Relaxed point defects in LiDyTe2 (R-3m)

Each is one defect in a periodic cell, named by the atoms that it adds and removes. Nearby atoms may have rearranged, and its site needn't be the most stable one. Unless it was free, the lattice is the bulk crystal's, which may come from another functional.

One interstitial H atom (Dy12HLi12Te24, charge +1), loosely relaxed in r2SCAN+rVV10:
49
Lattice="-8.6286 2.4909 -7.0103 -2.1571 -8.718 -7.0103 -10.7857 1.2454 7.0103" pbc="T T T"
Dy -10.807 -3.636 -10.556
Te -10.767 -6.253 -8.761
Te -6.456 -6.27 -8.724
Te -12.942 -2.491 -8.732
Te -8.636 -2.49 -8.723
H -11.599 -6.735 -7.298
Li -17.245 -5 -7.036
Li -15.114 -1.279 -7.023
Li -10.757 -1.256 -7.018
Li -8.523 -4.941 -6.94
Li -13.117 -4.788 -6.926
Te -8.628 -7.491 -5.326
Te -4.291 -7.48 -5.3
Te -10.784 -3.759 -5.325
Te -15.135 -3.733 -5.279
Te -6.448 -3.743 -5.304
Te -12.97 -0.039 -5.338
Te -8.604 -0.009 -5.303
Te -19.46 -3.785 -5.215
Dy -10.84 1.189 -3.607
Dy -15.069 -6.23 -3.51
Dy -10.749 -6.229 -3.503
Dy -6.468 -6.245 -3.528
Dy -17.272 -2.519 -3.461
Dy -12.929 -2.51 -3.508
Dy -8.624 -2.511 -3.528
Dy -4.287 -2.499 -3.513
Dy -6.375 1.141 -3.549
Dy -15.09 1.233 -3.51
Te -12.914 -4.995 -1.72
Te -8.61 -4.994 -1.713
Te -15.084 -1.259 -1.719
Te -6.449 -1.283 -1.722
Te -2.121 -1.251 -1.739
Te -10.76 -1.239 -1.734
Te -17.234 2.485 -1.722
Te -12.901 2.475 -1.737
Li -12.924 -0.009 -0.088
Li -10.778 -3.752 -0.028
Li -15.092 -3.748 -0.03
Li -17.241 -0.018 -0.026
Li -4.289 -0.008 -0.008
Li -19.402 3.722 -0.015
Li -8.515 -0.273 0.068
Te -8.623 -2.551 1.729
Te -12.925 -2.469 1.684
Te -15.051 1.22 1.685
Te -10.741 1.252 1.655
Dy -10.754 -1.251 3.495
